Relaxed structures from a DFT study of the asymmetric 51.7° grain boundary (6 -8 5)/(2 0 -1) (Σ25) in fluorite NiSi2

They can include metastable forms and reference structures, such as a clean host or a free molecule. Learned potentials proposed many of the starting structures, and made any amorphous part.

A form of the boundary (127 Ni and 254 Si atoms), relaxed in r2SCAN:
381
Lattice="10.0765 0 -0.0076 1.4395 16.094 0.011 2.558 5.8476 31.3363" pbc="T T T"
Ni 5.758 8.047 0.003
Si 2.207 3.415 0.078
Ni 9.35 6.825 0.213
Si 2.879 11.45 0.191
Si 5.763 2.193 0.287
Si 6.464 10.243 0.411
Ni 2.9 5.62 0.458
Si 9.375 0.965 0.587
Si 10.073 9.003 0.606
Ni 6.495 4.374 0.667
Ni 10.098 3.169 0.865
Si 3.614 7.805 0.873
Si 4.334 15.823 0.904
Si 7.194 6.566 1.066
Si 7.904 14.625 1.106
Ni 3.637 1.924 1.189
Si 0.732 5.351 1.267
Ni 7.208 0.724 1.379
Si 1.418 13.369 1.413
Si 4.341 4.126 1.517
Si 5.038 12.179 1.62
Si 7.934 2.904 1.737
Ni 2.146 15.553 1.705
Si 8.619 10.936 1.839
Si 1.445 1.664 1.947
Ni 5.79 14.354 2.033
Si 2.164 9.72 2.082
Ni 9.289 13.132 2.228
Si 5.075 0.455 2.304
Si 5.758 8.532 2.299
Si 9.342 7.278 2.504
Ni 2.89 11.886 2.474
Si 10.044 15.316 2.521
Si 2.896 6.088 2.748
Ni 6.474 10.724 2.693
Si 3.613 14.084 2.811
Ni 10.07 9.439 2.878
Si 6.483 4.845 2.951
Si 10.088 3.612 3.163
Ni 3.621 8.284 3.178
Si 10.772 11.634 3.23
Si 7.186 12.887 3.236
Ni 7.174 7.028 3.343
Si 3.65 2.389 3.468
Ni 10.798 5.797 3.536
Si 4.368 10.468 3.63
Si 7.215 1.174 3.683
Si 7.902 9.222 3.743
Ni 4.338 4.594 3.777
Ni 7.924 3.365 4.002
Si 1.449 7.977 3.961
Si 2.158 16.011 3.976
Ni 1.45 2.107 4.18
Si 5.03 6.782 4.262
Si 8.637 5.555 4.394
Si 5.845 14.799 4.357
Ni 5.117 0.923 4.586
Si 2.171 4.305 4.581
Si 9.304 13.572 4.572
Si 2.941 12.361 4.747
Ni 10.045 15.777 4.777
Si 5.763 3.152 4.921
Si 9.363 1.858 5.044
Si 6.52 11.196 5.058
Ni 3.652 14.546 5.079
Si 10.055 9.924 5.171
Si 4.347 16.772 5.309
Ni 10.816 12.091 5.434
Si 3.653 8.762 5.503
Si 7.142 7.519 5.653
Ni 7.243 13.35 5.689
Si 10.794 6.284 5.848
Si 11.511 14.287 5.811
Si 7.932 15.559 5.847
Ni 4.427 10.989 5.947
Ni 7.909 9.68 5.96
Si 4.29 5.108 6.103
Ni 1.465 8.443 6.191
Si 7.872 3.887 6.305
Si 1.397 2.631 6.456
Ni 4.999 7.265 6.526
Si 2.218 10.591 6.464
Si 5.03 13.207 6.526
Ni 8.64 6.056 6.615
Ni 2.134 4.757 6.758
Si 8.755 11.712 6.788
Si 5.072 1.477 6.884
Si 9.317 8.207 6.942
Si 5.856 9.411 7.037
Ni 5.711 3.676 7.143
Si 9.993 16.265 7.132
Ni 9.317 2.364 7.207
Si 3.524 15.156 7.313
Si 2.787 6.897 7.412
Ni 4.296 17.314 7.472
Si 10.069 4.476 7.743
Si 6.465 5.92 7.67
Si 11.124 12.477 7.657
Si 7.031 13.861 8.034
Ni 11.438 14.729 7.994
Ni 7.868 16.086 8.137
Si 7.257 2.175 8.234
Si 3.536 3.517 8.166
Si 4.183 11.649 8.268
Si 2.066 17.01 8.282
Si 10.542 9.081 8.693
Ni 2.15 10.65 8.66
Si 5.688 16.059 8.849
Si 8.565 6.008 8.942
Ni 4.708 13.975 8.856
Ni 5.649 8.025 8.957
Ni 1.789 4.904 9.137
Ni 9.904 11.308 9.124
Si 5.905 10.257 9.486
Si 7.803 11.877 9.498
Si 3.511 8.691 9.606
Si 1.626 7.073 9.701
Si 10.321 13.6 9.699
Si 4.362 17.878 9.693
Si 7.536 3.954 9.769
Si 2.547 15 9.878
Si 5.221 4.433 10.075
Ni 8.135 14.151 10.166
Ni 9.492 7.641 10.288
Ni 3.799 10.863 10.422
Ni 2.328 17.296 10.475
Si 8.161 16.479 10.552
Si 7.275 8.285 10.684
Si 10.943 3.567 10.797
Si 5.171 6.751 10.797
Si 9.375 9.904 10.842
Si 11.604 11.496 10.788
Si 5.939 14.618 10.849
Si 3.846 13.092 10.877
Si 10.231 17.901 10.913
Si 2.988 5.133 10.951
Ni 5.924 16.985 11.307
Ni 7.245 10.558 11.462
Ni 8.784 4.017 11.645
Ni 3.022 7.364 11.558
Ni 11.734 13.712 11.568
Si 4.527 3.134 11.995
Si 8.833 6.31 12.041
Si 7.385 12.816 11.953
Si 9.512 14.408 11.995
Si 6.665 4.777 12.14
Si 10.906 7.926 12.074
Si 3.041 9.579 12.122
Si 5.175 11.189 12.142
Si 11.663 15.979 12.142
Si 3.793 17.639 12.154
Ni 6.649 7.036 12.65
Ni 10.916 10.191 12.634
Ni 2.386 3.794 12.725
Ni 5.243 13.463 12.734
Ni 9.5 16.576 12.742
Si 6.613 9.252 13.234
Si 8.755 10.823 13.212
Si 5.23 15.736 13.189
Si 7.35 17.272 13.158
Si 8.08 2.72 13.323
Si 10.28 4.397 13.277
Si 2.328 6.039 13.306
Si 4.501 7.667 13.28
Si 10.975 12.421 13.268
Si 3.084 14.057 13.315
Ni 8.798 13.066 13.8
Ni 5.918 3.425 13.882
Ni 10.255 6.65 13.908
Ni 3.067 16.304 13.919
Ni 4.476 9.895 13.961
Si 10.243 8.905 14.449
Si 2.297 10.51 14.447
Si 3.797 4.101 14.491
Si 5.952 5.695 14.468
Si 8.098 7.272 14.453
Si 4.522 12.147 14.497
Si 6.674 13.745 14.495
Si 8.779 15.303 14.464
Si 10.97 16.929 14.485
Si 3.074 18.568 14.472
Ni 8.077 9.531 15.039
Ni 9.562 3.076 15.078
Ni 3.805 6.363 15.083
Ni 2.356 12.739 15.091
Ni 6.645 16.014 15.061
Si 8.1 11.786 15.626
Si 10.254 13.379 15.608
Si 7.419 3.694 15.666
Si 9.541 5.329 15.656
Si 1.65 6.953 15.667
Si 3.82 8.563 15.732
Si 5.974 10.155 15.714
Si 12.424 14.988 15.673
Si 4.533 16.613 15.684
Si 6.655 18.248 15.674
Ni 11.718 9.203 16.248
Ni 7.429 5.927 16.279
Ni 5.997 12.41 16.301
Ni 10.269 15.578 16.256
Ni 4.512 18.866 16.261
Si 7.4 8.196 16.844
Si 9.552 9.794 16.842
Si 10.277 17.84 16.848
Si 11 3.374 16.868
Si 3.104 5.013 16.855
Si 5.295 6.639 16.876
Si 11.777 11.431 16.893
Si 3.831 13.037 16.891
Si 5.976 14.669 16.887
Si 8.122 16.247 16.872
Ni 11.007 5.638 17.421
Ni 9.598 12.047 17.379
Ni 3.819 15.291 17.432
Ni 5.276 8.876 17.54
Ni 8.156 18.517 17.458
Si 10.99 7.885 18.025
Si 11.746 15.903 18.033
Si 5.994 19.222 18.017
Si 3.099 9.52 18.072
Si 5.319 11.119 18.128
Si 7.461 12.689 18.106
Si 9.573 14.275 18.06
Si 3.793 17.544 18.063
Si 6.724 4.67 18.182
Si 8.844 6.206 18.151
Ni 4.574 5.365 18.598
Ni 8.831 8.479 18.605
Ni 11.688 18.148 18.615
Ni 3.158 11.751 18.705
Ni 7.425 14.905 18.69
Si 10.281 4.303 19.186
Si 2.411 5.962 19.198
Si 8.899 10.753 19.198
Si 11.033 12.362 19.218
Si 7.409 17.164 19.2
Si 4.562 7.534 19.345
Si 3.168 14.016 19.265
Si 5.241 15.631 19.299
Si 9.547 18.808 19.344
Si 6.689 9.125 19.387
Ni 5.29 17.924 19.695
Ni 2.34 8.229 19.772
Ni 11.052 14.578 19.782
Ni 6.829 11.384 19.878
Ni 8.15 4.957 20.032
Si 3.843 4.04 20.427
Si 11.086 16.809 20.389
Si 8.135 7.323 20.491
Si 10.228 8.849 20.463
Si 4.699 12.038 20.498
Si 8.903 15.19 20.542
Si 3.131 18.374 20.542
Si 2.47 10.446 20.552
Si 6.798 13.657 20.656
Si 5.913 5.463 20.788
Ni 11.746 4.645 20.865
Ni 10.275 11.079 20.918
Ni 4.582 14.301 21.052
Ni 5.939 7.79 21.174
Si 8.853 17.509 21.264
Si 11.527 6.942 21.461
Si 9.712 4.064 21.647
Si 3.753 8.341 21.641
Si 12.448 14.869 21.639
Si 6.538 17.988 21.571
Si 10.563 13.25 21.734
Si 6.271 10.064 21.842
Si 8.169 11.685 21.854
Ni 4.17 10.633 22.215
Ni 12.285 17.038 22.202
Ni 8.425 13.917 22.383
Si 5.509 15.933 22.398
Si 8.386 5.883 22.491
Ni 9.366 7.967 22.484
Si 3.532 12.86 22.647
Ni 11.924 11.291 22.679
Si 12.008 4.932 23.058
Si 9.891 10.293 23.072
Si 6.817 19.767 23.106
Ni 6.206 5.856 23.203
Si 10.538 18.424 23.173
Ni 2.636 7.213 23.345
Si 7.043 8.08 23.306
Si 4.005 17.466 23.597
Si 2.95 9.464 23.683
Si 7.609 16.021 23.669
Ni 9.778 4.627 23.868
Si 11.287 15.044 23.928
Si 10.55 6.786 24.027
Ni 4.757 19.578 24.132
Si 4.081 5.676 24.207
Ni 8.363 18.266 24.196
Si 8.218 12.53 24.303
Si 4.757 13.735 24.397
Si 9.002 20.465 24.455
Si 5.319 10.23 24.552
Ni 11.94 17.185 24.581
Ni 5.434 15.885 24.725
Si 9.044 8.735 24.814
Ni 9.075 14.677 24.813
Si 11.856 11.351 24.875
Si 12.677 19.311 24.884
Si 6.202 18.054 25.034
Ni 12.609 13.499 25.149
Si 9.784 16.834 25.236
Ni 9.647 10.953 25.393
Ni 6.165 12.261 25.38
Si 6.142 6.383 25.493
Si 2.563 7.654 25.529
Si 3.28 15.658 25.492
Ni 6.831 8.592 25.651
Si 6.932 14.423 25.686
Si 10.421 13.18 25.837
Ni 3.258 9.851 25.906
Si 9.727 5.17 26.031
Si 4.019 12.017 26.169
Ni 10.422 7.396 26.26
Si 7.554 10.745 26.281
Si 4.711 20.083 26.296
Si 8.311 18.79 26.419
Ni 4.029 6.164 26.563
Si 11.133 9.581 26.593
Si 4.77 8.37 26.768
Si 11.903 17.636 26.759
Ni 8.957 21.019 26.754
Si 5.437 16.387 26.945
Si 8.229 7.143 26.982
Si 9.044 15.159 27.078
Ni 12.624 19.835 27.16
Ni 6.15 18.577 27.338
Si 11.916 5.931 27.364
Si 12.625 13.965 27.379
Si 6.172 12.719 27.597
Ni 9.736 17.348 27.563
Si 9.706 11.473 27.71
Si 6.859 20.768 27.656
Ni 3.276 16.144 27.804
Si 10.424 19.553 27.871
Ni 6.9 14.913 27.997
Si 6.888 9.055 28.104
Si 3.301 10.308 28.109
Ni 10.452 13.658 28.162
Si 3.986 18.33 28.177
Si 7.591 17.097 28.388
Si 10.461 7.858 28.529
Ni 4.004 12.502 28.462
Ni 7.6 11.217 28.647
Si 11.178 15.853 28.592
Si 4.03 6.626 28.819
Si 4.732 14.664 28.835
Ni 11.184 10.055 28.866
Si 8.316 13.41 29.041
Si 8.999 21.486 29.035
Ni 4.785 8.809 29.112
Ni 8.284 7.588 29.307
Si 11.91 12.221 29.258
Si 12.629 20.277 29.393
Si 5.455 11.006 29.501
Ni 11.928 6.389 29.634
Si 6.14 19.038 29.602
Si 9.036 9.763 29.72
Si 9.733 17.815 29.823
Si 12.656 8.573 29.926
Ni 6.866 21.217 29.961
Si 13.342 16.591 30.073
Si 6.17 7.317 30.234
Ni 10.437 20.017 30.15
Si 6.88 15.376 30.274
Si 9.739 6.119 30.436
Si 10.46 14.136 30.466
Ni 3.976 18.773 30.474
Si 4.001 12.939 30.733
Ni 7.579 17.568 30.673
Si 4.699 20.977 30.752
Si 7.61 11.699 30.928
Ni 11.174 16.322 30.881
Si 11.195 10.492 31.149
Ni 4.724 15.116 31.127
Si 8.311 19.748 31.053
Si 11.867 18.526 31.262
